Relaxed point defects in Be2Co (Cmmm)

Each is one defect in a periodic cell, named by the atoms that it adds and removes. Nearby atoms may have rearranged, and its site needn't be the most stable one. Unless it was free, the lattice is the bulk crystal's, which may come from another functional.

One interstitial H atom (Be32Co16H, net moment 0.2 μB), relaxed in r2SCAN with the lattice free:
49
Lattice="1.736 5.3132 5.4111 -3.4721 -10.6264 0 8.7769 5.2811 0" pbc="T T T"
Be 0.025 -7.191 0.028
Be 1.793 -1.863 0.025
Be 0.026 0 0.006
Co -1.77 -6.985 1.339
Be 0.03 -5.324 1.339
Be 3.562 -5.336 1.339
Co 1.81 -3.661 1.339
Co 5.311 -3.674 1.339
H 5.295 -2.028 1.339
Co 0.012 -1.669 1.339
Co 3.597 -1.656 1.339
Be 1.785 -0.001 1.339
Be 5.281 0.031 1.339
Co 3.511 1.621 1.339
Co 7.042 1.623 1.339
Co 5.279 3.63 1.339
Be -1.734 -5.327 2.683
Be 1.793 -5.324 2.68
Be 0.037 -3.464 2.681
Be 3.551 -3.471 2.707
Be 1.793 -1.863 2.653
Be 0.026 0 2.672
Be 3.534 -0.013 2.724
Be 1.769 1.846 2.721
Be 5.279 1.84 2.693
Be 3.497 3.435 2.65
Be 7.034 3.421 2.71
Be 5.3 -1.876 2.893
Be 0.033 -5.325 4.026
Co 1.79 -3.659 4.037
Co 0.055 -1.655 4.025
Co 7.048 1.602 4.029
Co 5.238 3.639 4.025
Be 7.033 5.308 4.011
Co 3.502 -1.674 4.064
Be 1.769 -0.011 4.063
Be 5.297 -0.005 4.079
Co 3.526 1.654 4.053
Co 1.791 3.658 4.064
Co 8.784 6.915 4.06
Be 7.036 3.437 5.197
Be 0.033 -3.468 5.369
Be 0.002 -0.014 5.406
Be 3.529 -0.011 5.41
Be 1.773 1.849 5.408
Be 5.287 1.842 5.382
Be 5.27 5.3 5.366
Be 7.015 7.153 5.396
Be 8.77 8.735 5.379
